Relaxed structures from a DFT study of AlEt3 adsorbed on amorphous InGaZnO4 with 6.9 OH per nm²

They can include metastable forms and reference structures, such as a clean host or a free molecule. Learned potentials proposed many of the starting structures, and made any amorphous part.

A slab (AlC6Ga12H29In12O55Zn12), relaxed in r2SCAN+rVV10 with the first 49 atoms held:
127
Lattice="10.829 0 0 0.3179 10.7511 0 0 0 33" pbc="T T F"
H 6.159 1.301 5.038
H 9.985 6.903 5
O 6.706 1.677 5.732
H 1.831 8.44 5.737
O 10.09 6.826 5.95
H 6.772 5.285 6.134
O 8.868 9.608 6.05
O 2.513 8.651 6.381
H 3.297 10.146 6.561
Zn 3.717 7.121 6.902
Zn 6.086 3.032 7.03
O 6.423 4.947 6.963
O 2.601 5.678 7.016
In 7.698 0.346 7.124
Zn 0.766 6.134 7.088
Ga 9.493 8.29 7.071
O 3.888 10.652 7.162
O 5.386 7.717 7.442
O 4.489 2.702 8.114
O 0.259 7.92 8.051
O 1.716 3.176 8.243
Zn 1.709 9.127 8.236
Ga 4.83 9.322 8.173
O 7.258 2.042 8.269
In 2.622 1.39 8.402
H 9.552 5.044 8.396
O 10.501 5.272 8.447
O 8.415 7.617 8.45
O 6.345 10.305 8.376
In 3.377 4.463 8.578
In 6.727 6.307 8.645
O 9.246 10.389 8.787
O 0.994 0.127 8.881
O 3.435 8.629 9.243
In 5.629 1.426 9.6
O 8.09 4.944 9.619
O 4.987 5.459 9.582
Ga 10.218 0.599 9.681
O 9.913 2.411 9.734
Zn 8.079 2.971 9.749
In 10.23 7.105 9.838
In 7.68 9.351 9.783
In 0.573 3.853 9.89
O 3.678 0.929 10.12
O 2.184 5.177 10.183
Zn 4.381 7.154 10.381
O 6.287 7.765 10.385
O 6.467 2.804 10.964
Zn 2.419 8.977 10.968
O 0.569 8.498 10.887
O 6.591 0.078 10.977
O 1.537 2.355 11.112
O 10.398 5.537 11.214
Zn 5.672 4.575 11.296
Ga 8.678 4.972 11.438
O 8.774 8.323 11.425
O 9.962 0.341 11.519
Ga 2.89 1.19 11.863
O 3.294 7.313 11.901
Ga 7.13 7.546 12.078
Ga 10.282 9.337 12.082
O 8.902 3.288 12.19
O 7.187 5.719 12.22
In 2.302 5.426 12.281
O 3.045 10.105 12.328
In 10.754 2.172 12.442
In 6.524 1.271 12.595
O 4.257 4.609 12.66
O 4.441 1.655 12.875
Zn 4.089 8.602 13.15
O 5.995 8.501 13.158
O 1.635 1.339 13.453
O 0.968 4.057 13.526
Ga 4.71 3.243 13.771
O 10.809 9.636 13.825
O 1.345 6.571 13.862
O 6.584 2.955 14
Ga 8.393 3.329 13.997
O 7.398 0.072 14.108
Zn 1.898 10.296 14.185
H 1.885 7.258 14.311
O 8.392 7.947 14.347
O 9.736 2.097 14.423
O 9.108 4.923 14.505
Ga 7.028 9.191 14.517
O 2.904 8.672 14.732
Zn 9.215 0.314 14.769
Ga 0.214 5.327 14.754
In 1.498 2.548 15.105
Zn 10.328 8.426 15.234
O 3.599 3.151 15.27
Ga 8.498 6.417 15.363
H 3.37 8.725 15.574
O 10.273 6.678 15.912
O 1.419 0.651 16.002
H 3.779 3.783 15.98
O 6.028 8.855 16.016
O 0.847 4.215 16.209
H 4.315 5.928 16.195
O 6.956 6.323 16.342
H 6.506 7.208 16.303
H 7.419 2.882 16.408
O 9.985 10.023 16.353
H 0.659 0.395 16.542
H 6.134 9.469 16.748
H 0.251 4.175 16.968
H 9.406 9.938 17.116
H 8.821 2.15 17.2
H 2.957 5.429 17.212
C 4.004 5.759 17.234
H 9.124 4.636 17.338
C 7.955 2.806 17.363
H 4.966 3.807 17.491
H 4.002 6.747 17.708
H 8.1 8.379 17.779
C 8.318 4.181 17.939
H 7.27 2.275 18.031
C 4.956 4.797 17.972
Al 6.816 5.508 18.048
H 9.247 7.384 18.656
C 8.317 7.951 18.768
H 8.764 4.054 18.934
H 4.56 4.608 18.977
C 7.152 7.067 19.24
H 6.248 7.684 19.339
H 8.531 8.791 19.44
H 7.363 6.72 20.26

A slab (AlC6Ga12H29In12O55Zn12), relaxed in r2SCAN+rVV10 with the first 49 atoms held:
127
Lattice="10.829 0 0 0.3179 10.7511 0 0 0 33" pbc="T T F"
H 6.159 1.301 5.038
H 9.985 6.903 5
O 6.706 1.677 5.732
H 1.831 8.44 5.737
O 10.09 6.826 5.95
H 6.772 5.285 6.134
O 8.868 9.608 6.05
O 2.513 8.651 6.381
H 3.297 10.146 6.561
Zn 3.717 7.121 6.902
Zn 6.086 3.032 7.03
O 6.423 4.947 6.963
O 2.601 5.678 7.016
In 7.698 0.346 7.124
Zn 0.766 6.134 7.088
Ga 9.493 8.29 7.071
O 3.888 10.652 7.162
O 5.386 7.717 7.442
O 4.489 2.702 8.114
O 0.259 7.92 8.051
O 1.716 3.176 8.243
Zn 1.709 9.127 8.236
Ga 4.83 9.322 8.173
O 7.258 2.042 8.269
In 2.622 1.39 8.402
H 9.552 5.044 8.396
O 10.501 5.272 8.447
O 8.415 7.617 8.45
O 6.345 10.305 8.376
In 3.377 4.463 8.578
In 6.727 6.307 8.645
O 9.246 10.389 8.787
O 0.994 0.127 8.881
O 3.435 8.629 9.243
In 5.629 1.426 9.6
O 8.09 4.944 9.619
O 4.987 5.459 9.582
Ga 10.218 0.599 9.681
O 9.913 2.411 9.734
Zn 8.079 2.971 9.749
In 10.23 7.105 9.838
In 7.68 9.351 9.783
In 0.573 3.853 9.89
O 3.678 0.929 10.12
O 2.184 5.177 10.183
Zn 4.381 7.154 10.381
O 6.287 7.765 10.385
O 6.467 2.804 10.964
Zn 2.419 8.977 10.968
O 0.569 8.498 10.886
O 6.592 0.079 10.977
O 1.537 2.355 11.111
O 10.398 5.537 11.214
Zn 5.673 4.575 11.296
Ga 8.678 4.972 11.438
O 8.774 8.322 11.425
O 9.961 0.34 11.519
Ga 2.891 1.191 11.863
O 3.294 7.313 11.901
Ga 7.13 7.547 12.078
Ga 10.282 9.336 12.082
O 8.903 3.288 12.189
O 7.187 5.72 12.22
In 2.303 5.425 12.281
O 3.046 10.105 12.328
In 10.755 2.171 12.441
In 6.525 1.27 12.597
O 4.259 4.609 12.661
O 4.442 1.656 12.875
Zn 4.089 8.602 13.149
O 5.995 8.502 13.157
O 1.637 1.34 13.452
O 0.97 4.058 13.524
Ga 4.712 3.244 13.771
O 10.809 9.637 13.824
O 1.348 6.571 13.861
O 6.587 2.954 14.002
Ga 8.396 3.329 13.996
O 7.396 0.071 14.111
Zn 1.899 10.297 14.185
H 1.887 7.258 14.311
O 8.391 7.947 14.349
O 9.738 2.095 14.418
O 9.111 4.923 14.503
Ga 7.025 9.19 14.519
O 2.905 8.673 14.732
Zn 9.215 0.313 14.767
Ga 0.217 5.327 14.753
In 1.501 2.549 15.103
Zn 10.329 8.428 15.234
O 3.601 3.154 15.27
Ga 8.499 6.416 15.363
H 3.374 8.729 15.573
O 10.275 6.68 15.91
O 1.42 0.653 16.001
H 3.78 3.786 15.98
O 6.018 8.846 16.012
O 0.85 4.216 16.207
H 4.303 5.907 16.268
O 6.958 6.314 16.343
H 6.502 7.196 16.302
H 7.51 2.914 16.414
O 9.988 10.025 16.351
H 0.659 0.398 16.54
H 6.123 9.454 16.75
H 0.253 4.176 16.965
H 9.409 9.939 17.115
H 8.943 2.216 17.18
H 2.981 5.335 17.294
C 4.017 5.697 17.308
C 8.061 2.843 17.362
H 9.183 4.706 17.361
H 5.042 3.771 17.485
H 3.991 6.67 17.81
H 8.089 8.393 17.756
C 8.386 4.223 17.95
H 7.4 2.284 18.031
C 5.012 4.745 17.998
Al 6.85 5.51 18.057
H 9.247 7.429 18.653
C 8.309 7.984 18.752
H 8.827 4.099 18.947
H 4.642 4.514 19.005
C 7.156 7.087 19.233
H 6.242 7.692 19.32
H 8.506 8.836 19.413
H 7.369 6.756 20.257

A slab (AlC6Ga12H29In12O55Zn12), relaxed in r2SCAN+rVV10 with the first 49 atoms held:
127
Lattice="10.829 0 0 0.3179 10.7511 0 0 0 33" pbc="T T F"
H 6.159 1.301 5.038
H 9.985 6.903 5
O 6.706 1.677 5.732
H 1.831 8.44 5.737
O 10.09 6.826 5.95
H 6.772 5.285 6.134
O 8.868 9.608 6.05
O 2.513 8.651 6.381
H 3.297 10.146 6.561
Zn 3.717 7.121 6.902
Zn 6.086 3.032 7.03
O 6.423 4.947 6.963
O 2.601 5.678 7.016
In 7.698 0.346 7.124
Zn 0.766 6.134 7.088
Ga 9.493 8.29 7.071
O 3.888 10.652 7.162
O 5.386 7.717 7.442
O 4.489 2.702 8.114
O 0.259 7.92 8.051
O 1.716 3.176 8.243
Zn 1.709 9.127 8.236
Ga 4.83 9.322 8.173
O 7.258 2.042 8.269
In 2.622 1.39 8.402
H 9.552 5.044 8.396
O 10.501 5.272 8.447
O 8.415 7.617 8.45
O 6.345 10.305 8.376
In 3.377 4.463 8.578
In 6.727 6.307 8.645
O 9.246 10.389 8.787
O 0.994 0.127 8.881
O 3.435 8.629 9.243
In 5.629 1.426 9.6
O 8.09 4.944 9.619
O 4.987 5.459 9.582
Ga 10.218 0.599 9.681
O 9.913 2.411 9.734
Zn 8.079 2.971 9.749
In 10.23 7.105 9.838
In 7.68 9.351 9.783
In 0.573 3.853 9.89
O 3.678 0.929 10.12
O 2.184 5.177 10.183
Zn 4.381 7.154 10.381
O 6.287 7.765 10.385
O 6.467 2.804 10.964
Zn 2.419 8.977 10.968
O 0.569 8.498 10.887
O 6.592 0.079 10.977
O 1.537 2.355 11.111
O 10.398 5.537 11.214
Zn 5.672 4.575 11.295
Ga 8.678 4.972 11.438
O 8.774 8.322 11.425
O 9.961 0.341 11.519
Ga 2.891 1.191 11.863
O 3.294 7.313 11.901
Ga 7.131 7.546 12.078
Ga 10.282 9.337 12.082
O 8.902 3.288 12.189
O 7.187 5.719 12.22
In 2.303 5.426 12.281
O 3.046 10.105 12.328
In 10.755 2.172 12.441
In 6.525 1.271 12.596
O 4.258 4.609 12.66
O 4.442 1.656 12.875
Zn 4.089 8.602 13.149
O 5.995 8.501 13.157
O 1.637 1.34 13.452
O 0.969 4.057 13.524
Ga 4.711 3.243 13.771
O 10.81 9.637 13.824
O 1.347 6.571 13.861
O 6.586 2.954 14.001
Ga 8.395 3.329 13.997
O 7.397 0.072 14.109
Zn 1.9 10.297 14.184
H 1.887 7.258 14.311
O 8.392 7.948 14.346
O 9.738 2.096 14.419
O 9.11 4.924 14.504
Ga 7.027 9.191 14.517
O 2.905 8.673 14.732
Zn 9.216 0.313 14.767
Ga 0.216 5.327 14.753
In 1.5 2.549 15.104
Zn 10.329 8.428 15.233
O 3.6 3.154 15.27
Ga 8.499 6.418 15.361
H 3.373 8.728 15.573
O 10.274 6.68 15.91
O 1.421 0.653 16.001
H 3.779 3.787 15.979
O 6.022 8.852 16.012
O 0.849 4.216 16.208
H 4.308 5.92 16.236
O 6.958 6.32 16.341
H 6.505 7.204 16.301
H 7.48 2.905 16.409
O 9.987 10.025 16.351
H 0.66 0.397 16.541
H 6.128 9.462 16.747
H 0.253 4.176 16.966
H 9.408 9.94 17.114
H 8.903 2.196 17.185
H 2.971 5.379 17.259
C 4.012 5.726 17.275
C 8.025 2.832 17.36
H 9.164 4.685 17.357
H 5.013 3.789 17.48
H 3.998 6.704 17.767
H 8.089 8.39 17.761
C 8.36 4.21 17.946
H 7.356 2.281 18.027
C 4.99 4.768 17.983
Al 6.837 5.512 18.051
H 9.244 7.418 18.653
C 8.308 7.976 18.756
H 8.799 4.084 18.944
H 4.609 4.55 18.988
C 7.152 7.082 19.234
H 6.242 7.69 19.326
H 8.51 8.825 19.42
H 7.366 6.746 20.256

A slab (AlC6Ga12H29In12O55Zn12), relaxed in r2SCAN+rVV10 with the first 49 atoms held:
127
Lattice="10.829 0 0 0.3179 10.7511 0 0 0 33" pbc="T T F"
H 6.159 1.301 5.038
H 9.985 6.903 5
O 6.706 1.677 5.732
H 1.831 8.44 5.737
O 10.09 6.826 5.95
H 6.772 5.285 6.134
O 8.868 9.608 6.05
O 2.513 8.651 6.381
H 3.297 10.146 6.561
Zn 3.717 7.121 6.902
Zn 6.086 3.032 7.03
O 6.423 4.947 6.963
O 2.601 5.678 7.016
In 7.698 0.346 7.124
Zn 0.766 6.134 7.088
Ga 9.493 8.29 7.071
O 3.888 10.652 7.162
O 5.386 7.717 7.442
O 4.489 2.702 8.114
O 0.259 7.92 8.051
O 1.716 3.176 8.243
Zn 1.709 9.127 8.236
Ga 4.83 9.322 8.173
O 7.258 2.042 8.269
In 2.622 1.39 8.402
H 9.552 5.044 8.396
O 10.501 5.272 8.447
O 8.415 7.617 8.45
O 6.345 10.305 8.376
In 3.377 4.463 8.578
In 6.727 6.307 8.645
O 9.246 10.389 8.787
O 0.994 0.127 8.881
O 3.435 8.629 9.243
In 5.629 1.426 9.6
O 8.09 4.944 9.619
O 4.987 5.459 9.582
Ga 10.218 0.599 9.681
O 9.913 2.411 9.734
Zn 8.079 2.971 9.749
In 10.23 7.105 9.838
In 7.68 9.351 9.783
In 0.573 3.853 9.89
O 3.678 0.929 10.12
O 2.184 5.177 10.183
Zn 4.381 7.154 10.381
O 6.287 7.765 10.385
O 6.467 2.804 10.964
Zn 2.419 8.977 10.968
O 0.569 8.498 10.886
O 6.591 0.078 10.978
O 1.538 2.354 11.11
O 10.398 5.537 11.214
Zn 5.674 4.575 11.294
Ga 8.679 4.973 11.438
O 8.773 8.323 11.426
O 9.961 0.34 11.519
Ga 2.892 1.191 11.863
O 3.295 7.313 11.901
Ga 7.13 7.546 12.079
Ga 10.282 9.336 12.081
O 8.903 3.289 12.187
O 7.187 5.719 12.22
In 2.306 5.424 12.28
O 3.047 10.105 12.327
In 10.756 2.171 12.44
In 6.525 1.267 12.598
O 4.261 4.609 12.661
O 4.443 1.656 12.876
Zn 4.09 8.602 13.149
O 5.995 8.498 13.161
O 1.639 1.339 13.451
O 0.973 4.056 13.522
Ga 4.716 3.244 13.772
O 10.809 9.635 13.823
O 1.351 6.57 13.861
O 6.589 2.951 14.005
Ga 8.398 3.328 13.995
O 7.394 0.066 14.114
Zn 1.899 10.296 14.184
H 1.889 7.258 14.31
O 9.739 2.092 14.414
O 8.391 7.941 14.353
O 9.115 4.921 14.502
Ga 7.026 9.183 14.526
O 2.906 8.673 14.733
Zn 9.214 0.311 14.767
Ga 0.221 5.325 14.752
In 1.506 2.548 15.102
Zn 10.329 8.425 15.233
O 3.605 3.156 15.271
Ga 8.504 6.411 15.367
H 3.373 8.732 15.574
O 10.28 6.677 15.91
O 1.423 0.652 15.999
H 3.781 3.791 15.979
O 6.032 8.835 16.026
O 0.859 4.215 16.206
H 6.514 7.177 16.331
H 7.569 2.865 16.429
H 4.292 5.881 16.378
O 6.972 6.296 16.362
O 9.989 10.023 16.351
H 0.661 0.398 16.539
H 6.128 9.453 16.756
H 0.261 4.174 16.963
H 9.413 9.939 17.116
H 9.021 2.193 17.183
H 9.228 4.692 17.324
C 8.134 2.813 17.37
H 3.015 5.22 17.407
C 4.039 5.615 17.413
H 5.119 3.716 17.48
H 8.122 8.363 17.786
C 8.451 4.204 17.935
C 5.08 4.666 18.035
H 3.993 6.562 17.959
H 7.489 2.256 18.056
Al 6.901 5.471 18.071
H 9.293 7.393 18.657
C 8.354 7.943 18.774
H 8.915 4.098 18.925
H 4.749 4.384 19.041
C 7.21 7.038 19.258
H 6.296 7.638 19.363
H 8.557 8.789 19.442
H 7.436 6.696 20.276

A slab (AlC6Ga12H29In12O55Zn12), relaxed in r2SCAN+rVV10 with the first 49 atoms held:
127
Lattice="10.829 0 0 0.3179 10.7511 0 0 0 33" pbc="T T F"
H 6.159 1.301 5.038
H 9.985 6.903 5
O 6.706 1.677 5.732
H 1.831 8.44 5.737
O 10.09 6.826 5.95
H 6.772 5.285 6.134
O 8.868 9.608 6.05
O 2.513 8.651 6.381
H 3.297 10.146 6.561
Zn 3.717 7.121 6.902
Zn 6.086 3.032 7.03
O 6.423 4.947 6.963
O 2.601 5.678 7.016
In 7.698 0.346 7.124
Zn 0.766 6.134 7.088
Ga 9.493 8.29 7.071
O 3.888 10.652 7.162
O 5.386 7.717 7.442
O 4.489 2.702 8.114
O 0.259 7.92 8.051
O 1.716 3.176 8.243
Zn 1.709 9.127 8.236
Ga 4.83 9.322 8.173
O 7.258 2.042 8.269
In 2.622 1.39 8.402
H 9.552 5.044 8.396
O 10.501 5.272 8.447
O 8.415 7.617 8.45
O 6.345 10.305 8.376
In 3.377 4.463 8.578
In 6.727 6.307 8.645
O 9.246 10.389 8.787
O 0.994 0.127 8.881
O 3.435 8.629 9.243
In 5.629 1.426 9.6
O 8.09 4.944 9.619
O 4.987 5.459 9.582
Ga 10.218 0.599 9.681
O 9.913 2.411 9.734
Zn 8.079 2.971 9.749
In 10.23 7.105 9.838
In 7.68 9.351 9.783
In 0.573 3.853 9.89
O 3.678 0.929 10.12
O 2.184 5.177 10.183
Zn 4.381 7.154 10.381
O 6.287 7.765 10.385
O 6.467 2.804 10.964
Zn 2.419 8.977 10.968
O 0.576 8.491 10.938
O 6.492 0.02 11.015
O 1.576 2.346 11.175
Zn 5.393 4.365 11.152
O 10.434 5.53 11.23
Ga 8.701 4.981 11.427
O 10.004 0.347 11.548
O 8.766 8.39 11.476
Ga 2.956 1.242 11.881
O 3.304 7.334 11.964
Ga 7.119 7.67 12.019
Ga 10.281 9.344 12.121
In 2.292 5.448 12.246
O 8.94 3.347 12.277
O 3.093 10.105 12.369
In 10.787 2.146 12.47
In 6.53 1.247 12.617
O 7.534 5.951 12.572
O 4.27 4.64 12.676
O 4.457 1.748 12.929
Zn 4.208 8.658 13.051
O 6.054 8.345 13.353
O 1.059 4.015 13.453
O 1.626 1.299 13.61
O 0.902 6.669 13.771
Ga 4.826 3.35 13.86
O 10.782 9.553 13.903
Zn 1.821 10.194 13.959
O 7.865 10.722 13.989
O 6.655 2.871 14.06
Ga 8.437 3.302 14.075
H 1.407 7.182 14.415
O 9.83 2.169 14.505
Ga 10.909 5.172 14.489
Ga 7.666 6.191 14.484
O 9.071 4.975 14.734
Ga 7.016 9.266 14.663
Zn 9.27 0.384 14.799
O 8.264 7.875 14.967
In 1.574 2.631 15.176
O 6.206 5.423 15.22
O 2.972 9.063 15.157
O 3.675 3.25 15.351
H 3.858 9.46 15.376
Zn 10.071 8.51 15.451
H 5.58 6.065 15.581
H 3.568 6.17 15.699
O 5.605 9.591 15.79
H 3.848 3.927 16.018
O 0.768 4.474 16.114
H 5.761 10.33 16.386
O 0.707 7.721 16.532
O 9.651 10.158 16.468
O 1.034 1.284 16.62
H 10.912 4.233 16.75
C 3.674 6.643 16.688
H 4.65 7.159 16.673
Al 2.483 8.216 16.73
H 10.412 10.54 16.93
H 9.429 6.035 17.048
H 1.713 1.131 17.284
H 3.572 0.249 17.509
H 8.988 7.652 17.63
H 4.539 4.903 17.738
H 2.77 4.979 17.767
C 3.68 5.585 17.794
C 9.639 6.792 17.806
C 0.264 7.198 17.816
H 0.9 6.341 18.059
C 2.598 9.412 18.301
H 4.744 9.784 18.441
H 1.673 10.004 18.363
C 3.81 10.35 18.389
H 0.419 7.969 18.576
H 3.725 6.043 18.786
H 9.374 6.375 18.78
H 2.586 8.786 19.204
H 3.464 0.25 19.268

A slab (AlC6Ga12H29In12O55Zn12), relaxed in r2SCAN+rVV10 with the first 49 atoms held:
127
Lattice="10.829 0 0 0.3179 10.7511 0 0 0 33" pbc="T T F"
H 6.159 1.301 5.038
H 9.985 6.903 5
O 6.706 1.677 5.732
H 1.831 8.44 5.737
O 10.09 6.826 5.95
H 6.772 5.285 6.134
O 8.868 9.608 6.05
O 2.513 8.651 6.381
H 3.297 10.146 6.561
Zn 3.717 7.121 6.902
Zn 6.086 3.032 7.03
O 6.423 4.947 6.963
O 2.601 5.678 7.016
In 7.698 0.346 7.124
Zn 0.766 6.134 7.088
Ga 9.493 8.29 7.071
O 3.888 10.652 7.162
O 5.386 7.717 7.442
O 4.489 2.702 8.114
O 0.259 7.92 8.051
O 1.716 3.176 8.243
Zn 1.709 9.127 8.236
Ga 4.83 9.322 8.173
O 7.258 2.042 8.269
In 2.622 1.39 8.402
H 9.552 5.044 8.396
O 10.501 5.272 8.447
O 8.415 7.617 8.45
O 6.345 10.305 8.376
In 3.377 4.463 8.578
In 6.727 6.307 8.645
O 9.246 10.389 8.787
O 0.994 0.127 8.881
O 3.435 8.629 9.243
In 5.629 1.426 9.6
O 8.09 4.944 9.619
O 4.987 5.459 9.582
Ga 10.218 0.599 9.681
O 9.913 2.411 9.734
Zn 8.079 2.971 9.749
In 10.23 7.105 9.838
In 7.68 9.351 9.783
In 0.573 3.853 9.89
O 3.678 0.929 10.12
O 2.184 5.177 10.183
Zn 4.381 7.154 10.381
O 6.287 7.765 10.385
O 6.467 2.804 10.964
Zn 2.419 8.977 10.968
O 6.634 0.115 10.946
O 1.504 2.342 11.098
O 0.6 8.349 11.103
O 10.407 5.481 11.161
Zn 5.755 4.597 11.255
O 8.803 8.308 11.344
O 9.991 0.315 11.503
Ga 8.706 4.931 11.511
Ga 2.862 1.233 11.853
O 3.412 7.403 11.973
Ga 10.199 9.341 12.104
O 8.808 3.165 12.203
In 2.493 5.434 12.222
O 7.171 5.713 12.187
Ga 7.179 7.568 12.157
In 10.68 2.171 12.408
O 2.889 10.148 12.367
In 6.622 1.297 12.574
O 4.355 4.583 12.637
H 0.789 7.248 12.758
O 4.433 1.592 12.885
O 6.074 8.762 13.041
Zn 4.233 8.916 13.007
O 1.544 1.388 13.436
O 1.265 4.145 13.471
O 1.241 6.781 13.492
Ga 4.741 3.195 13.739
O 9.401 5.082 13.791
O 10.645 9.66 13.854
O 7.512 0.07 14.016
O 6.592 2.929 14.008
O 8.127 7.758 13.994
Ga 8.384 3.485 14.1
Zn 1.72 10.342 14.125
O 9.767 2.259 14.539
Ga 0.298 5.423 14.46
H 1.776 7.865 14.552
Ga 7.04 9.229 14.567
Zn 9.234 0.413 14.783
Ga 8.587 6.314 14.924
H 5.094 6.776 14.977
O 4.278 9.644 14.981
In 1.491 2.644 15.059
H 3.493 6.114 15.079
H 4.201 10.602 15.053
O 3.639 3.139 15.268
O 1.845 8.57 15.26
Zn 10.617 8.531 15.515
O 7.77 4.823 15.688
C 4.234 6.688 15.659
O 10.229 6.697 15.699
H 3.709 3.938 15.806
H 6.836 4.81 15.918
O 1.506 0.75 15.96
O 0.937 4.443 16.035
Al 3.463 8.487 16.114
O 10.066 10.161 16.427
C 6.888 9.107 16.526
H 0.835 0.509 16.611
H 5.093 4.895 16.679
H 0.376 4.556 16.809
H 6.103 8.392 16.785
H 7.059 0.448 16.932
C 4.633 5.873 16.899
H 7.821 8.649 16.885
H 5.345 0.097 16.971
H 9.415 10.098 17.13
C 6.644 10.443 17.228
H 3.77 5.663 17.537
H 5.353 6.404 17.528
C 3.363 8.818 18.052
H 2.584 0.187 18.307
H 1.488 9.898 18.338
H 6.676 10.349 18.317
H 4.391 8.882 18.436
H 2.989 7.869 18.465
C 2.538 9.966 18.643
H 2.552 9.965 19.738

A slab (AlC6Ga12H29In12O55Zn12), relaxed in r2SCAN+rVV10 with the first 49 atoms held:
127
Lattice="10.829 0 0 0.3179 10.7511 0 0 0 33" pbc="T T F"
H 6.159 1.301 5.038
H 9.985 6.903 5
O 6.706 1.677 5.732
H 1.831 8.44 5.737
O 10.09 6.826 5.95
H 6.772 5.285 6.134
O 8.868 9.608 6.05
O 2.513 8.651 6.381
H 3.297 10.146 6.561
Zn 3.717 7.121 6.902
Zn 6.086 3.032 7.03
O 6.423 4.947 6.963
O 2.601 5.678 7.016
In 7.698 0.346 7.124
Zn 0.766 6.134 7.088
Ga 9.493 8.29 7.071
O 3.888 10.652 7.162
O 5.386 7.717 7.442
O 4.489 2.702 8.114
O 0.259 7.92 8.051
O 1.716 3.176 8.243
Zn 1.709 9.127 8.236
Ga 4.83 9.322 8.173
O 7.258 2.042 8.269
In 2.622 1.39 8.402
H 9.552 5.044 8.396
O 10.501 5.272 8.447
O 8.415 7.617 8.45
O 6.345 10.305 8.376
In 3.377 4.463 8.578
In 6.727 6.307 8.645
O 9.246 10.389 8.787
O 0.994 0.127 8.881
O 3.435 8.629 9.243
In 5.629 1.426 9.6
O 8.09 4.944 9.619
O 4.987 5.459 9.582
Ga 10.218 0.599 9.681
O 9.913 2.411 9.734
Zn 8.079 2.971 9.749
In 10.23 7.105 9.838
In 7.68 9.351 9.783
In 0.573 3.853 9.89
O 3.678 0.929 10.12
O 2.184 5.177 10.183
Zn 4.381 7.154 10.381
O 6.287 7.765 10.385
O 6.467 2.804 10.964
Zn 2.419 8.977 10.968
O 0.545 8.501 10.919
O 6.548 0.067 11.012
O 1.531 2.333 11.248
Zn 5.607 4.547 11.276
Ga 8.476 4.915 11.427
O 10.23 5.593 11.426
O 9.935 0.324 11.532
O 8.728 8.296 11.541
Ga 2.946 1.224 11.809
O 3.39 7.409 11.957
Ga 7.04 7.547 12.076
Ga 10.231 9.316 12.131
In 2.487 5.507 12.238
O 7.041 5.71 12.218
O 8.871 3.318 12.334
O 2.951 10.197 12.333
In 10.678 2.109 12.469
In 6.546 1.302 12.628
O 4.29 4.607 12.714
O 4.396 1.657 12.951
Zn 4.139 8.706 13.23
Ga 10.606 5.557 13.306
O 6.057 8.435 13.334
O 1.013 4.204 13.401
O 0.989 6.948 13.398
O 1.281 1.352 13.855
Ga 4.648 3.241 13.862
O 10.677 9.678 13.909
Zn 1.809 10.225 13.989
O 7.477 0.068 14.097
O 6.524 2.99 14.099
Ga 8.293 3.548 14.141
O 9.042 5.31 14.246
H 1.365 7.144 14.273
Zn 9.232 0.527 14.731
O 9.661 2.412 14.724
Ga 6.942 9.298 14.719
O 2.944 8.874 14.793
In 1.192 2.924 15.151
O 3.394 3.355 15.297
O 8.247 8.138 15.339
Zn 10.201 8.694 15.52
H 3.541 9.158 15.505
Ga 8.705 6.408 15.729
H 3.525 4.181 15.789
H 2.897 6.309 15.823
O 5.58 9.701 15.874
H 5.57 10.648 16.046
O 10.454 6.916 16.201
O 10.227 10.456 16.47
O 0.362 4.219 16.634
O 7.901 5.072 16.637
H 0.391 0.701 16.697
O 1.189 1.301 16.738
H 10.269 3.933 16.715
C 2.643 6.211 16.889
Al 0.709 5.93 17.236
H 9.617 10.505 17.213
H 3.19 5.327 17.261
H 3.72 1.727 17.426
H 4.217 7.687 17.399
H 2.583 8.331 17.422
H 7.458 5.297 17.459
C 3.18 7.441 17.645
H 3.348 0.021 17.737
C 3.179 1.042 18.083
C 1.706 1.377 18.083
H 1.524 2.387 18.461
H 1.14 0.674 18.701
H 3.121 7.287 18.726
H 8.933 6.684 18.962
H 3.586 1.137 19.091
C 0.199 6.093 19.138
H 9.16 4.957 19.209
C 9.543 5.943 19.491
H 0.548 7.075 19.489
H 0.785 5.371 19.724
H 9.339 6.072 20.559
